Relaxed point defects in CdZn4Se5 (I-4)

Each is one defect in a periodic cell, named by the atoms that it adds and removes. Nearby atoms may have rearranged, and its site needn't be the most stable one. Unless it was free, the lattice is the bulk crystal's, which may come from another functional.

Zn in place of one Se atom (Cd5Se24Zn21, charge +2), loosely relaxed in r2SCAN:
50
Lattice="0 9.0927 -5.7634 9.0927 0 -5.7634 -4.5463 -4.5463 -8.6451" pbc="T T T"
Zn 3.66 1.743 -17.325
Se 5.501 2.706 -16.008
Se -0.019 4.54 -15.837
Se 1.938 0.997 -15.736
Zn 2.474 -1.037 -14.625
Zn 0.858 2.766 -14.4
Cd 4.568 4.534 -14.351
Se -0.982 1.898 -13.071
Se 0.922 -1.962 -13.029
Se 2.615 3.588 -12.886
Se -2.636 5.516 -12.931
Se 6.46 5.543 -12.879
Zn 3.699 -0.427 -12.305
Zn -1.746 3.672 -11.579
Zn 7.278 3.686 -11.552
Zn 1.759 -3.732 -11.522
Cd -0.045 -0.006 -11.545
Zn 1.786 5.46 -11.506
Zn 5.44 7.3 -11.508
Cd 9.055 9.046 -11.528
Zn 3.511 2.032 -11.317
Zn 5.625 -2.133 -11.248
Se 3.534 -2.631 -10.178
Se 5.529 2.622 -10.193
Se 3.578 6.456 -10.18
Se 0.001 4.543 -10.091
Se -1.956 -0.992 -9.979
Se 7.179 8.091 -9.975
Se 1.847 0.949 -9.941
Zn -2.362 1.118 -8.992
Zn -0.85 -2.744 -8.645
Zn 2.774 -0.886 -8.584
Zn 6.28 0.887 -8.626
Zn 0.914 2.83 -8.594
Cd 4.565 4.573 -8.649
Zn -0.853 6.312 -8.618
Zn 2.755 8.182 -8.644
Se 0.982 -1.917 -7.294
Se -0.948 1.923 -7.272
Se 8.123 1.875 -7.319
Se 0.985 7.178 -7.292
Se 4.543 -0.003 -7.173
Se 2.672 3.587 -7.1
Cd 0.012 -0.027 -5.765
Zn 3.571 1.754 -5.764
Zn 1.776 5.438 -5.773
Se -0.012 4.53 -4.348
Se -1.884 -0.963 -4.178
Se 1.883 0.957 -4.205
Zn 0.868 2.77 -2.922

Zn in place of one Se atom (Cd5Se24Zn21, charge +4), relaxed in r2SCAN:
50
Lattice="0 9.0927 -5.7634 9.0927 0 -5.7634 -4.5463 -4.5463 -8.6451" pbc="T T T"
Zn 3.716 1.715 -17.359
Se 5.535 2.712 -16.052
Se 0.024 4.547 -15.85
Se 2.008 1.019 -15.741
Zn 2.351 -1.119 -14.849
Zn 0.891 2.758 -14.436
Cd 4.696 4.348 -14.22
Se -0.991 1.956 -13.157
Se 0.996 -1.94 -13.024
Se -2.587 5.513 -12.989
Se 2.595 3.631 -12.9
Se 6.51 5.589 -12.906
Cd -0.325 0.055 -11.623
Zn -1.735 3.691 -11.615
Zn 7.306 3.736 -11.576
Zn 1.818 -3.894 -11.522
Zn 1.807 5.523 -11.525
Zn 5.466 7.296 -11.506
Zn 2.359 -1.011 -11.308
Zn 5.787 -2.246 -11.214
Zn 3.464 2.292 -11.176
Se 3.65 -2.664 -10.166
Se 5.575 2.638 -10.213
Se 0.011 4.582 -10.15
Se 3.611 6.469 -10.207
Se 1.876 0.912 -9.992
Se 7.25 8.05 -10.021
Se -1.987 -1.005 -9.945
Zn -2.308 1.153 -9.028
Zn -0.792 -2.737 -8.666
Zn 6.331 0.893 -8.67
Cd 4.653 4.628 -8.691
Zn -0.82 6.356 -8.663
Zn 2.819 8.174 -8.666
Zn 0.813 3.037 -8.507
Zn 2.881 -0.89 -8.448
Se 8.168 1.839 -7.363
Se 1.023 7.194 -7.353
Se 1.011 -1.875 -7.317
Se -0.935 1.94 -7.273
Se 2.719 3.625 -7.168
Se 4.636 0.055 -7.141
Zn 3.403 1.718 -5.884
Cd 0.068 0.012 -5.768
Zn 1.767 5.469 -5.835
Cd 0.016 9.035 -5.799
Se 0.036 4.529 -4.39
Se -1.83 -0.928 -4.214
Se 1.927 0.97 -4.182
Zn 0.875 2.789 -2.949

Zn in place of one Se atom (Cd5Se24Zn21, charge -2), relaxed in r2SCAN:
50
Lattice="0 9.0927 -5.7634 9.0927 0 -5.7634 -4.5463 -4.5463 -8.6451" pbc="T T T"
Zn 3.583 1.822 -17.309
Se 0.129 4.522 -15.991
Se 5.393 2.529 -15.807
Se 1.905 0.936 -15.741
Zn 2.864 -0.888 -14.361
Zn 0.902 2.777 -14.434
Cd 4.507 4.575 -14.403
Cd -3.579 4.397 -14.173
Se 1.013 -1.905 -13.084
Se -0.958 1.91 -13.101
Se 6.458 5.504 -12.871
Se 4.558 0.03 -12.824
Se 2.616 3.579 -12.833
Zn -2.396 3.627 -11.794
Zn 1.935 -3.686 -11.634
Cd 0.094 0.064 -11.595
Zn 1.67 5.463 -11.55
Zn 7.312 3.646 -11.514
Zn 5.561 7.358 -11.496
Zn 3.679 1.832 -11.45
Zn 5.558 -1.696 -11.251
Se 3.601 6.428 -10.284
Se -0.186 4.518 -10.209
Se 3.556 -2.566 -10.114
Se -1.857 -0.834 -10.113
Se 5.573 2.651 -10.085
Se 7.409 8.177 -10.131
Se 1.923 1 -9.945
Se 7.256 -0.777 -9.735
Zn -1.242 -2.913 -8.913
Zn 0.817 2.828 -8.718
Zn -0.909 6.305 -8.686
Zn 2.849 8.147 -8.716
Zn -2.774 0.828 -8.559
Cd 4.511 4.585 -8.633
Zn 2.687 -0.897 -8.541
Zn 6.471 1.05 -8.372
Se 1.054 7.071 -7.424
Se 0.836 -1.942 -7.348
Se -0.96 1.904 -7.279
Se 4.561 0.019 -7.158
Se 8.342 1.863 -7.052
Se 2.614 3.526 -7.137
Zn -2.333 -3.136 -6.821
Zn 1.835 5.413 -5.801
Cd -0.008 -0.048 -5.736
Zn 3.652 1.784 -5.731
Se 0.008 4.557 -4.331
Se 1.916 0.981 -4.202
Zn 0.88 2.805 -2.832

Zn in place of one Se atom (Cd5Se24Zn21, charge -4), loosely relaxed in r2SCAN:
50
Lattice="0 9.0927 -5.7634 9.0927 0 -5.7634 -4.5463 -4.5463 -8.6451" pbc="T T T"
Zn 3.702 1.851 -17.36
Se 5.573 2.55 -15.952
Se 0.074 4.479 -16.029
Se 1.935 1.001 -15.841
Zn 2.782 -0.846 -14.451
Zn 0.882 2.768 -14.485
Cd 4.572 4.531 -14.541
Se 1.036 -1.94 -13.072
Se -0.895 1.787 -13.137
Se 4.433 0.137 -12.924
Se 2.595 3.649 -12.937
Se 6.44 5.499 -12.906
Zn -2.369 5.693 -12.421
Zn -1.723 3.652 -11.669
Zn 1.93 -3.742 -11.619
Zn 5.274 -1.836 -11.645
Zn 7.286 3.642 -11.562
Zn 1.666 5.479 -11.565
Cd 0.043 -0.037 -11.515
Zn 3.544 1.901 -11.514
Zn 5.55 7.342 -11.477
Se 3.558 6.445 -10.276
Se 5.485 2.662 -10.192
Se 7.437 8.176 -10.167
Se 3.462 -2.582 -10.092
Se -1.888 -0.948 -10.033
Se 0.094 4.441 -9.983
Se 7.079 -0.93 -9.882
Se 1.915 0.955 -9.927
Zn -1.342 -3.15 -8.769
Cd 4.512 4.59 -8.672
Zn -0.881 6.316 -8.696
Zn 2.74 8.11 -8.667
Zn -2.815 0.837 -8.631
Zn 6.343 0.95 -8.574
Cd -3.915 -4.142 -8.512
Zn 2.62 -0.953 -8.456
Zn 0.939 2.721 -8.545
Se 0.708 -1.979 -7.329
Se -0.983 1.854 -7.259
Se 8.134 1.982 -7.312
Se 0.936 7.192 -7.319
Se 4.542 0.005 -7.151
Se 2.7 3.533 -7.049
Zn 1.8 5.479 -5.836
Cd -0.093 -0.107 -5.688
Zn 3.666 1.745 -5.673
Se 0.009 4.552 -4.396
Se 1.867 0.948 -4.209
Zn 0.9 2.827 -2.883

Zn in place of one Se atom (Cd5Se24Zn21, charge +1, atomic moments summing to 0.5 μB), relaxed in r2SCAN:
50
Lattice="0 9.0927 -5.7634 9.0927 0 -5.7634 -4.5463 -4.5463 -8.6451" pbc="T T T"
Zn 3.606 1.735 -17.277
Se 5.471 2.704 -15.974
Se -0.022 4.517 -15.816
Se 1.973 0.93 -15.649
Zn 2.737 -1.126 -14.495
Zn 0.912 2.746 -14.369
Cd 4.504 4.571 -14.346
Se 0.909 -1.958 -13.074
Se -0.974 1.893 -13.057
Se -2.663 5.48 -12.923
Se 6.442 5.536 -12.863
Zn 4.184 -0.081 -12.792
Se 2.623 3.577 -12.822
Zn -1.767 3.646 -11.553
Zn 1.709 -3.685 -11.543
Cd 0.01 -0.02 -11.536
Zn 7.265 3.694 -11.492
Zn 1.787 5.45 -11.495
Zn 5.417 7.31 -11.507
Cd 9.029 9.026 -11.53
Zn 3.664 1.874 -11.386
Zn 5.5 -2.104 -11.333
Se 3.487 -2.628 -10.176
Se 3.573 6.453 -10.155
Se 5.523 2.712 -10.099
Se -0.019 4.547 -10.083
Se -1.954 -0.991 -9.982
Se 7.139 -0.99 -10.004
Se 7.151 8.09 -9.953
Se 1.858 0.998 -9.947
Zn -2.403 1.103 -8.95
Zn 6.247 0.87 -8.674
Zn -0.883 -2.763 -8.634
Zn 2.721 -0.856 -8.613
Zn 0.891 2.806 -8.598
Cd 4.565 4.619 -8.551
Zn -0.904 6.322 -8.634
Zn 2.748 8.184 -8.635
Se 8.112 1.781 -7.389
Se 0.958 -1.924 -7.288
Se 0.961 7.161 -7.306
Se 4.517 -0.01 -7.19
Se -0.979 1.934 -7.24
Se 2.633 3.586 -7.087
Cd -0.012 -0.031 -5.756
Zn 3.574 1.758 -5.764
Zn 1.778 5.447 -5.76
Se -0.005 4.55 -4.32
Se 1.875 0.949 -4.209
Zn 0.856 2.752 -2.913

Zn in place of one Se atom (Cd5Se24Zn21, charge +3, atomic moments summing to 0.5 μB), relaxed in r2SCAN:
50
Lattice="0 9.0927 -5.7634 9.0927 0 -5.7634 -4.5463 -4.5463 -8.6451" pbc="T T T"
Zn 3.676 1.736 -17.342
Se 5.512 2.715 -16.029
Se -0.008 4.538 -15.831
Se 1.963 0.999 -15.747
Zn 2.449 -1.057 -14.694
Zn 0.877 2.754 -14.417
Cd 4.621 4.479 -14.316
Se -0.981 1.917 -13.103
Se 0.964 -1.936 -12.991
Se -2.621 5.506 -12.958
Se 2.613 3.609 -12.905
Se 6.484 5.565 -12.896
Zn 2.97 -0.654 -11.828
Zn -1.743 3.679 -11.597
Zn 7.29 3.7 -11.568
Zn 1.763 -3.803 -11.517
Cd -0.183 0.019 -11.542
Zn 1.803 5.475 -11.497
Zn 5.448 7.299 -11.51
Zn 3.51 2.077 -11.326
Zn 5.729 -2.208 -11.21
Se 3.562 -2.58 -10.222
Se 5.542 2.606 -10.223
Se 3.599 6.459 -10.187
Se 0.006 4.55 -10.112
Se -1.995 -1.002 -9.95
Se 1.853 0.913 -9.977
Se 7.201 8.08 -9.993
Zn -2.325 1.145 -9.011
Cd 4.607 4.576 -8.681
Zn 2.783 8.177 -8.654
Zn -0.835 -2.742 -8.647
Zn 6.321 0.901 -8.642
Zn 0.9 2.898 -8.574
Zn -0.834 6.336 -8.644
Zn 2.807 -0.877 -8.516
Se 0.999 -1.915 -7.298
Se -0.922 1.932 -7.278
Se 8.149 1.868 -7.324
Se 1.004 7.184 -7.316
Se 4.59 0.028 -7.165
Se 2.702 3.605 -7.128
Cd 0.058 -0.007 -5.766
Zn 3.53 1.755 -5.809
Zn 1.773 5.452 -5.797
Cd -0.021 9.035 -5.781
Se 0.002 4.535 -4.37
Se -1.843 -0.938 -4.193
Se 1.924 0.974 -4.194
Zn 0.865 2.781 -2.942

Zn in place of one Se atom (Cd5Se24Zn21, charge -1, atomic moments summing to 0.5 μB), relaxed in r2SCAN:
50
Lattice="0 9.0927 -5.7634 9.0927 0 -5.7634 -4.5463 -4.5463 -8.6451" pbc="T T T"
Zn 3.588 1.753 -17.244
Se 5.463 2.595 -15.904
Se 0.053 4.56 -15.851
Se 1.905 0.894 -15.709
Zn 2.855 -0.961 -14.375
Zn 0.937 2.762 -14.417
Cd 4.536 4.604 -14.445
Cd -4.046 4.125 -13.87
Se 0.998 -1.931 -13.077
Se -0.919 1.788 -13.146
Se 4.535 0.117 -12.92
Se 2.636 3.638 -12.86
Se 6.461 5.523 -12.882
Zn -2.213 3.491 -11.95
Zn 1.835 -3.65 -11.537
Zn 5.511 -1.605 -11.465
Cd 0.076 -0.018 -11.537
Zn 3.679 1.887 -11.48
Zn 7.32 3.68 -11.509
Zn 1.694 5.484 -11.531
Zn 5.443 7.299 -11.523
Se -0.238 4.548 -10.304
Se 3.592 -2.55 -10.19
Se 3.549 6.452 -10.192
Se 5.588 2.65 -10.102
Se -1.853 -0.903 -10.003
Se 1.926 1.031 -9.999
Se 7.169 8.083 -9.975
Se 7.23 -0.826 -9.868
Zn 0.785 2.842 -8.783
Zn -0.917 6.321 -8.714
Zn -0.8 -2.669 -8.644
Zn 2.844 -0.808 -8.637
Zn -2.747 0.902 -8.609
Cd 4.526 4.569 -8.634
Zn 2.788 8.192 -8.618
Zn 6.522 1.014 -8.436
Se 0.978 7.102 -7.357
Se 1.072 -1.795 -7.299
Se -0.96 1.954 -7.302
Se 4.622 0.044 -7.174
Se 2.587 3.504 -7.189
Zn -2.411 -3.215 -6.967
Se 8.364 1.763 -7.019
Zn 1.808 5.36 -5.833
Cd 0.017 0.047 -5.735
Zn 3.644 1.785 -5.75
Se 0.025 4.53 -4.291
Se 1.936 0.998 -4.181
Zn 0.89 2.758 -2.782

Zn in place of one Se atom (Cd5Se24Zn21, charge -3, atomic moments summing to 0.5 μB), relaxed in r2SCAN:
50
Lattice="0 9.0927 -5.7634 9.0927 0 -5.7634 -4.5463 -4.5463 -8.6451" pbc="T T T"
Zn 3.636 1.825 -17.323
Se 0.119 4.506 -16.002
Se 5.46 2.534 -15.857
Se 1.923 0.957 -15.773
Cd 4.534 4.563 -14.461
Zn 2.84 -0.877 -14.381
Zn 0.897 2.775 -14.449
Cd -3.649 4.544 -14.14
Se 1.027 -1.923 -13.059
Se -0.929 1.85 -13.121
Se 4.502 0.098 -12.852
Se 2.603 3.63 -12.874
Se 6.458 5.505 -12.891
Zn -2.203 3.647 -11.81
Zn 1.953 -3.713 -11.615
Cd 0.092 0.037 -11.557
Zn 3.618 1.887 -11.478
Zn 7.303 3.648 -11.536
Zn 1.648 5.481 -11.542
Zn 5.551 7.337 -11.481
Zn 5.491 -1.709 -11.393
Se 3.579 6.433 -10.27
Se 3.539 -2.554 -10.106
Se -1.858 -0.861 -10.085
Se 5.538 2.672 -10.128
Se -0.09 4.477 -10.13
Se 7.412 8.161 -10.138
Se 1.927 0.999 -9.933
Se 7.191 -0.808 -9.757
Zn -1.278 -2.986 -8.865
Zn 0.87 2.816 -8.65
Zn -0.881 6.307 -8.701
Zn 2.808 8.138 -8.685
Zn -2.788 0.833 -8.572
Cd 4.512 4.591 -8.639
Zn 2.699 -0.888 -8.5
Zn 6.449 1.064 -8.427
Se 1.017 7.102 -7.382
Se 0.83 -1.928 -7.342
Se -0.963 1.885 -7.267
Se 4.585 0.025 -7.142
Se 8.285 1.893 -7.101
Se 2.66 3.512 -7.092
Zn -2.262 -3.188 -6.741
Zn 1.83 5.422 -5.816
Cd -0.049 -0.077 -5.711
Zn 3.662 1.755 -5.682
Se 0.012 4.543 -4.35
Se 1.89 0.97 -4.19
Zn 0.881 2.808 -2.823

Se in place of one Zn atom (Cd10Se51Zn39, charge +2), relaxed in r2SCAN:
100
Lattice="-9.0927 -9.0927 -5.7634 -13.639 4.5463 -2.8817 9.0927 0 -11.5268" pbc="T T T"
Se -11.824 -3.599 -18.548
Zn -5.432 -7.329 -17.268
Zn -10.821 -5.534 -17.236
Zn -7.27 -3.766 -17.207
Se -5.525 -2.628 -15.962
Se -3.575 -6.453 -15.942
Se -9.097 -4.558 -15.82
Se -0.019 -4.522 -15.842
Se -10.998 -0.972 -15.723
Se -7.162 0.969 -15.73
Zn -2.774 -8.187 -14.412
Zn -8.175 -6.356 -14.381
Cd -13.621 -4.543 -14.402
Cd -4.547 -4.545 -14.403
Zn -9.988 -2.766 -14.371
Zn -0.917 -2.731 -14.382
Zn -6.324 -0.912 -14.393
Zn -2.769 0.881 -14.405
Zn 0.859 -6.21 -14.329
Cd 4.507 -4.453 -14.335
Se -0.972 -7.188 -13.067
Se -8.116 -1.915 -13.061
Se 0.97 -1.906 -13.063
Se -0.969 1.9 -13.072
Se -4.545 -0.003 -12.963
Se 4.556 -0.001 -12.961
Se -15.545 -5.529 -12.871
Se -6.453 -5.514 -12.863
Se -11.723 -3.582 -12.855
Se -2.642 -3.574 -12.867
Se -6.458 3.573 -12.854
Zn -16.304 -3.599 -11.61
Zn -5.445 -7.316 -11.55
Zn -10.869 -5.461 -11.534
Zn -1.764 -5.429 -11.537
Zn -7.312 -3.652 -11.532
Zn 1.784 -3.619 -11.511
Zn -12.709 -1.772 -11.534
Zn -3.634 -1.778 -11.522
Zn 5.442 -1.783 -11.515
Cd -9.087 0.003 -11.524
Cd 0.011 -0.012 -11.503
Zn -5.448 1.773 -11.523
Se -12.657 -6.462 -10.188
Se -3.571 -6.457 -10.211
Se -18.087 -4.659 -10.176
Se -14.585 -2.642 -10.187
Se -5.527 -2.62 -10.2
Se 3.581 -2.633 -10.178
Se -3.577 2.635 -10.185
Se -9.093 -4.542 -10.084
Se 0.007 -4.547 -10.085
Se -7.172 -8.126 -9.992
Se -10.997 -0.974 -9.982
Se -1.91 -0.972 -9.984
Se -7.176 0.973 -9.982
Se 1.917 0.97 -9.984
Zn -8.268 -6.377 -8.712
Cd -4.457 -4.493 -8.722
Zn -0.878 -2.755 -8.654
Zn -15.339 -0.862 -8.727
Zn -11.859 0.895 -8.666
Cd -13.607 -4.557 -8.648
Se -19.088 -2.755 -8.628
Zn -10.005 -2.763 -8.641
Zn -6.317 -0.891 -8.65
Zn 2.768 -0.9 -8.646
Zn -2.753 0.893 -8.642
Zn -8.192 2.762 -8.65
Se -10.078 -7.164 -7.304
Se -8.12 -1.913 -7.317
Se 0.976 -1.911 -7.304
Se -10.064 1.898 -7.311
Se -0.967 1.908 -7.305
Se -6.502 -5.406 -7.166
Se -17.137 -1.894 -7.226
Se -13.641 -0.003 -7.201
Se -4.543 0.005 -7.205
Se 4.551 -0.005 -7.205
Se -15.523 -5.532 -7.106
Se -11.721 -3.573 -7.095
Se -2.628 -3.557 -7.099
Zn -10.894 -5.439 -5.754
Zn -12.731 -1.788 -5.765
Zn -3.629 -1.75 -5.76
Cd -9.097 -0.007 -5.76
Cd -0.007 -0.011 -5.78
Zn -14.55 1.782 -5.764
Zn -5.428 1.783 -5.759
Zn -10.934 3.61 -5.822
Zn -7.357 -3.543 -5.688
Se -5.505 -2.615 -4.427
Se -12.661 2.62 -4.424
Se -11.009 -0.97 -4.228
Se -1.899 -0.97 -4.216
Se -7.167 0.953 -4.231
Zn -6.325 -0.898 -2.852
Zn -2.775 0.894 -2.892
Zn -8.142 2.671 -2.817
Cd -0.086 -0.04 -0.07

Se in place of one Cd atom (Cd9Se51Zn40, charge +2), relaxed in r2SCAN:
100
Lattice="-9.0927 -9.0927 -5.7634 -13.639 4.5463 -2.8817 9.0927 0 -11.5268" pbc="T T T"
Se -11.739 -3.578 -18.647
Zn -5.473 -7.301 -17.286
Zn -10.852 -5.528 -17.263
Zn -7.306 -3.655 -17.299
Se -3.59 -6.446 -15.956
Se -5.52 -2.643 -15.959
Se -9.111 -4.537 -15.869
Se -11.006 -0.993 -15.771
Se -7.19 0.945 -15.736
Zn -2.772 -8.105 -14.387
Zn -8.194 -6.328 -14.413
Zn 0.843 -6.259 -14.38
Cd -13.628 -4.541 -14.375
Cd -4.557 -4.525 -14.391
Zn -10.001 -2.769 -14.396
Zn -0.917 -2.73 -14.382
Zn -6.332 -0.936 -14.402
Zn -2.744 0.855 -14.332
Se -0.964 -7.186 -13.055
Se -8.128 -1.928 -13.063
Se 0.973 -1.908 -13.07
Se -0.955 1.903 -13.075
Se -4.554 -0.018 -12.957
Se 4.528 0.004 -12.963
Se -6.465 -5.52 -12.875
Se -2.635 -3.578 -12.867
Se -6.437 3.586 -12.886
Se -15.535 -5.526 -12.847
Se -11.716 -3.579 -12.847
Zn -5.416 -7.296 -11.551
Zn 5.402 -1.808 -11.589
Zn -10.861 -5.46 -11.53
Zn -1.774 -5.431 -11.517
Zn -7.305 -3.658 -11.521
Zn -16.375 -3.633 -11.546
Zn 1.781 -3.647 -11.548
Zn -12.732 -1.782 -11.512
Zn -3.635 -1.805 -11.501
Cd -9.096 -0.015 -11.528
Cd 0.009 -0.019 -11.509
Zn -5.388 1.733 -11.478
Se -12.639 -6.467 -10.158
Se -3.567 -6.456 -10.193
Se -14.608 -2.625 -10.177
Se -5.524 -2.634 -10.184
Se 3.593 -2.632 -10.194
Se -3.568 2.643 -10.166
Se -18.159 -4.556 -10.092
Se -9.093 -4.571 -10.06
Se 0.021 -4.552 -10.088
Se -7.17 -8.126 -10.019
Se -11.001 -0.972 -9.972
Se -1.908 -0.976 -9.985
Se -7.184 0.998 -10.002
Se 1.912 0.971 -9.983
Zn -8.091 -6.32 -8.681
Cd -4.519 -4.532 -8.667
Zn -0.889 -2.769 -8.653
Zn -19.028 -2.745 -8.725
Zn -15.427 -0.891 -8.653
Zn -6.315 -0.888 -8.659
Zn 2.764 -0.898 -8.653
Zn -11.856 0.903 -8.654
Cd -13.648 -4.541 -8.649
Zn -9.981 -2.757 -8.639
Zn -2.752 0.882 -8.638
Zn -8.177 2.778 -8.624
Se -10.041 -7.217 -7.295
Se -17.229 -1.924 -7.305
Se -8.112 -1.899 -7.319
Se 0.982 -1.92 -7.317
Se -10.072 1.919 -7.289
Se -0.971 1.918 -7.314
Se -13.634 0.009 -7.186
Se -4.542 0.007 -7.207
Se 4.573 -0.01 -7.228
Se -15.55 -5.517 -7.106
Se -6.443 -5.5 -7.104
Se -11.713 -3.591 -7.103
Se -2.625 -3.574 -7.11
Se -9.079 -9.085 -5.771
Zn -7.297 -3.615 -5.776
Zn -12.739 -1.793 -5.753
Zn -3.654 -1.791 -5.789
Cd -9.067 0.002 -5.766
Cd 0.006 -0.003 -5.803
Zn -14.63 1.756 -5.789
Zn -10.808 3.703 -5.807
Zn -10.894 -5.399 -5.7
Zn -5.432 1.771 -5.745
Se -5.508 -2.632 -4.429
Se -12.676 2.657 -4.415
Se -9.089 -4.508 -4.329
Se -1.9 -0.981 -4.248
Se -11.01 -0.941 -4.232
Se -7.169 0.968 -4.217
Cd -4.56 -4.547 -2.901
Zn -6.343 -0.914 -2.897
Zn -2.829 0.826 -2.927
Zn -8.167 2.753 -2.882
